Relaxed structures: I4/m Ta4N5(001) on P21/c Pt5Se4(001)

2 cells of Ta4N5(001) on 3 of Pt5Se4(001), with [100] along [100]; the film is strained by +1.6% and −3.6% in the plane and +0.6% along its normal. The learned potential PET-MAD placed the film on the substrate, for up to three pairs of terminations. DFT then relaxed up to 6 Å on each side of the interface, with the rest of the substrate held and the rest of the film rigid, and the same atoms of each slab alone.

The interface (60 N, 45 Pt, 36 Se and 48 Ta atoms), relaxed in r2SCAN+rVV10:
189
Lattice="0 6.6025 0 -13.9094 0 0 0 0 40.96" pbc="T T F"
Pt -13.147 4.37 6.593
Pt -8.51 4.37 6.593
Pt -3.874 4.37 6.593
Se -11.751 6.333 6.595
Se -7.114 6.333 6.595
Se -2.478 6.333 6.595
Se -9.912 2.389 6.691
Se -5.275 2.389 6.691
Se -0.639 2.389 6.691
Pt -13.136 1.091 8.24
Pt -8.5 1.091 8.24
Pt -3.863 1.091 8.24
Pt -11.545 3.248 8.312
Pt -6.908 3.248 8.312
Pt -2.272 3.248 8.312
Pt -10.104 5.492 8.275
Pt -5.467 5.492 8.275
Pt -0.831 5.492 8.275
Se -11.442 0.222 9.826
Se -6.805 0.222 9.826
Se -2.169 0.222 9.826
Se -13.298 4.181 9.826
Se -8.661 4.181 9.826
Se -4.024 4.181 9.826
Pt -10.025 2.177 10.151
Pt -5.389 2.177 10.151
Pt -0.752 2.177 10.151
Pt -12.347 5.485 11.838
Pt -7.71 5.485 11.838
Pt -3.074 5.485 11.838
Se -13.733 0.87 12.148
Se -9.097 0.87 12.148
Se -4.46 0.87 12.148
Se -10.966 3.504 12.215
Se -6.33 3.504 12.215
Se -1.693 3.504 12.215
Pt -9.273 4.396 13.733
Pt -4.636 4.396 13.733
Pt 0 4.396 13.733
Pt -10.814 6.58 13.71
Pt -6.177 6.58 13.71
Pt -1.541 6.58 13.71
Pt -12.369 2.211 13.755
Pt -7.732 2.211 13.755
Pt -3.096 2.211 13.755
Se -9.449 1.319 15.317
Se -4.813 1.319 15.317
Se -0.176 1.319 15.317
Se -12.216 5.288 15.251
Se -7.58 5.288 15.251
Se -2.943 5.288 15.251
Pt -10.836 3.307 15.628
Pt -6.199 3.307 15.628
Pt -1.563 3.307 15.628
Pt -13.165 0.018 17.323
Pt -8.518 0.014 17.282
Pt -3.881 0.038 17.3
Se -11.756 1.978 17.618
Se -7.158 2.011 17.608
Se -9.886 4.623 17.621
Se -5.244 4.628 17.621
Se -2.469 1.989 17.68
Se -0.628 4.63 17.717
Pt -5.452 1.159 19.147
Pt -11.572 5.514 19.15
Pt -6.965 5.53 19.119
Pt -10.028 1.089 19.153
Pt -13.068 3.331 19.218
Pt -8.463 3.361 19.185
Pt -3.823 3.36 19.211
Pt -2.343 5.554 19.206
Pt -0.769 1.108 19.261
Se -8.566 6.434 20.701
Se -4.065 6.515 20.708
Se -11.295 2.43 20.81
Se -6.815 2.533 20.824
Se -13.15 6.372 20.781
Se -2.24 2.561 20.91
Pt -9.95 4.432 21.004
Pt -5.434 4.532 20.979
Pt -0.7 4.436 21.06
N -11.276 4.562 23.311
N -8.404 3.241 23.444
Ta -6.401 3.579 23.355
Ta -13.374 3.723 23.444
N -4.112 4.421 23.355
Ta -8.965 5.405 23.371
N -6.992 5.755 23.416
N -2.89 0.495 23.531
N -9.946 0.596 23.453
N -5.437 1.775 23.463
N -12.508 1.878 23.532
Ta -3.331 2.538 23.544
Ta -10.422 2.664 23.455
Ta -2.056 5.242 23.494
Ta -4.955 6.309 23.472
Ta -12.069 6.441 23.538
N -1.383 3.11 23.613
N -0.094 5.854 23.589
N -10.562 2.565 25.515
N -6.363 3.845 25.5
N -9.03 5.141 25.497
N -4.828 6.42 25.523
Ta -9.659 0.546 25.584
N -7.692 1.19 25.566
Ta -5.725 1.841 25.585
N -3.596 2.506 25.576
Ta -8.437 3.093 25.62
N -13.335 3.867 25.553
N -2.055 5.108 25.567
Ta -6.955 5.886 25.61
N -11.796 6.47 25.559
Ta -2.69 0.504 25.661
N -0.734 1.187 25.69
Ta -12.689 1.879 25.657
Ta -1.474 3.059 25.708
Ta -0.003 5.913 25.698
Ta -6.207 3.791 27.642
Ta -9.18 5.191 27.639
Ta -10.412 2.619 27.653
Ta -3.474 2.607 27.681
Ta -13.127 3.813 27.692
N -11.155 4.501 27.725
N -4.232 4.485 27.727
Ta -2.256 5.168 27.693
Ta -11.91 6.379 27.673
Ta -4.973 6.365 27.654
N -9.859 0.567 27.765
N -2.923 0.559 27.799
N -12.464 1.822 27.798
N -5.529 1.813 27.767
N -8.306 3.181 27.77
N -1.35 3.187 27.824
N -7.075 5.803 27.766
N -0.123 5.794 27.82
Ta -9.683 0.506 29.89
Ta -2.728 0.506 29.89
N -7.695 1.189 29.86
N -0.74 1.189 29.86
Ta -12.666 1.874 29.889
Ta -5.711 1.874 29.889
N -10.559 2.502 29.868
N -3.605 2.502 29.868
Ta -8.462 3.069 29.882
Ta -1.508 3.069 29.882
N -13.361 3.857 29.87
N -6.406 3.857 29.87
N -8.977 5.132 29.87
N -2.023 5.132 29.87
Ta -13.874 5.919 29.884
Ta -6.919 5.919 29.884
N -11.781 6.48 29.869
N -4.826 6.48 29.869
N -9.795 0.556 32.021
N -2.84 0.556 32.021
N -12.543 1.826 32.019
N -5.588 1.826 32.019
Ta -10.449 2.598 32.025
Ta -3.494 2.598 32.025
N -8.313 3.119 32.022
N -1.358 3.119 32.022
Ta -13.141 3.854 32.029
Ta -6.186 3.854 32.029
N -11.173 4.489 31.962
N -4.218 4.489 31.962
Ta -9.21 5.126 32.029
Ta -2.256 5.126 32.029
N -7.074 5.865 32.024
N -0.119 5.865 32.024
Ta -11.888 6.386 32.027
Ta -4.934 6.386 32.027
Ta -9.841 0.406 34.015
Ta -2.887 0.406 34.015
Ta -12.501 1.977 34.014
Ta -5.547 1.977 34.014
Ta -8.473 3.103 34.005
Ta -1.519 3.103 34.005
Ta -13.867 5.878 34.005
Ta -6.913 5.878 34.005
N -13.381 3.84 34.243
N -6.426 3.84 34.243
N -8.959 5.141 34.238
N -2.005 5.141 34.238
N -10.485 2.458 34.252
N -3.53 2.458 34.252
N -11.855 6.524 34.253
N -4.901 6.524 34.253
N -7.693 1.189 34.394
N -0.739 1.189 34.394

The strained slab of I4/m Ta4N5(001) alone (60 N and 48 Ta atoms), relaxed in r2SCAN+rVV10:
108
Lattice="0 6.6025 0 -13.9094 0 0 0 0 25.6" pbc="T T F"
N -11.16 4.51 7.148
N -4.205 4.51 7.148
N -9.935 0.557 7.429
N -2.981 0.557 7.429
N -12.383 1.86 7.429
N -5.429 1.86 7.429
N -8.331 3.205 7.378
N -1.377 3.205 7.378
N -7.032 5.814 7.379
N -0.077 5.815 7.379
Ta -10.352 2.638 7.594
Ta -3.397 2.638 7.594
Ta -13.312 3.736 7.58
Ta -6.357 3.736 7.58
Ta -9.007 5.283 7.58
Ta -2.052 5.283 7.58
Ta -11.966 6.381 7.594
Ta -5.011 6.382 7.594
Ta -9.64 0.558 9.605
Ta -2.685 0.558 9.605
N -7.682 1.209 9.627
N -0.727 1.209 9.627
Ta -12.679 1.859 9.605
Ta -5.724 1.859 9.605
N -10.542 2.567 9.572
N -3.587 2.567 9.572
Ta -8.406 3.083 9.621
Ta -1.451 3.083 9.621
N -13.3 3.875 9.579
N -6.345 3.875 9.579
N -9.019 5.144 9.578
N -2.065 5.144 9.578
Ta -6.959 5.938 9.622
Ta -0.004 5.938 9.622
N -11.777 6.452 9.571
N -4.823 6.452 9.571
Ta -10.424 2.635 11.682
Ta -3.469 2.635 11.682
Ta -13.132 3.826 11.671
Ta -6.178 3.826 11.671
N -11.159 4.51 11.732
N -4.204 4.51 11.732
Ta -9.185 5.193 11.67
Ta -2.23 5.193 11.67
Ta -11.894 6.384 11.681
Ta -4.939 6.384 11.681
N -9.85 0.578 11.771
N -2.895 0.578 11.771
N -12.468 1.839 11.771
N -5.513 1.839 11.771
N -8.315 3.206 11.775
N -1.36 3.206 11.775
N -7.048 5.813 11.776
N -0.093 5.813 11.776
Ta -9.672 0.523 13.883
Ta -2.717 0.523 13.883
N -7.683 1.206 13.853
N -0.728 1.206 13.853
Ta -12.654 1.89 13.882
Ta -5.7 1.89 13.882
N -10.548 2.519 13.861
N -3.593 2.519 13.861
Ta -8.451 3.086 13.875
Ta -1.496 3.086 13.875
N -13.349 3.874 13.863
N -6.395 3.874 13.863
N -8.966 5.149 13.863
N -2.011 5.149 13.863
Ta -13.862 5.936 13.877
Ta -6.907 5.936 13.877
N -11.77 6.497 13.862
N -4.815 6.497 13.862
N -9.783 0.573 16.014
N -2.828 0.573 16.014
N -12.532 1.843 16.012
N -5.577 1.843 16.012
Ta -10.437 2.615 16.018
Ta -3.482 2.615 16.018
N -8.302 3.136 16.015
N -1.347 3.136 16.015
Ta -13.129 3.871 16.022
Ta -6.175 3.871 16.022
N -11.161 4.506 15.954
N -4.206 4.506 15.954
Ta -9.199 5.143 16.022
Ta -2.244 5.143 16.022
N -7.062 5.882 16.017
N -0.107 5.882 16.017
Ta -11.877 6.403 16.02
Ta -4.922 6.403 16.02
Ta -9.83 0.422 18.008
Ta -2.875 0.422 18.008
Ta -12.49 1.994 18.007
Ta -5.535 1.994 18.007
Ta -8.462 3.12 17.997
Ta -1.507 3.12 17.997
Ta -13.856 5.895 17.999
Ta -6.901 5.895 17.999
N -10.473 2.474 18.245
N -3.518 2.474 18.245
N -13.369 3.857 18.236
N -6.415 3.857 18.236
N -8.948 5.158 18.231
N -1.993 5.158 18.231
N -11.844 6.54 18.246
N -4.889 6.54 18.246
N -7.682 1.206 18.387
N -0.727 1.206 18.387
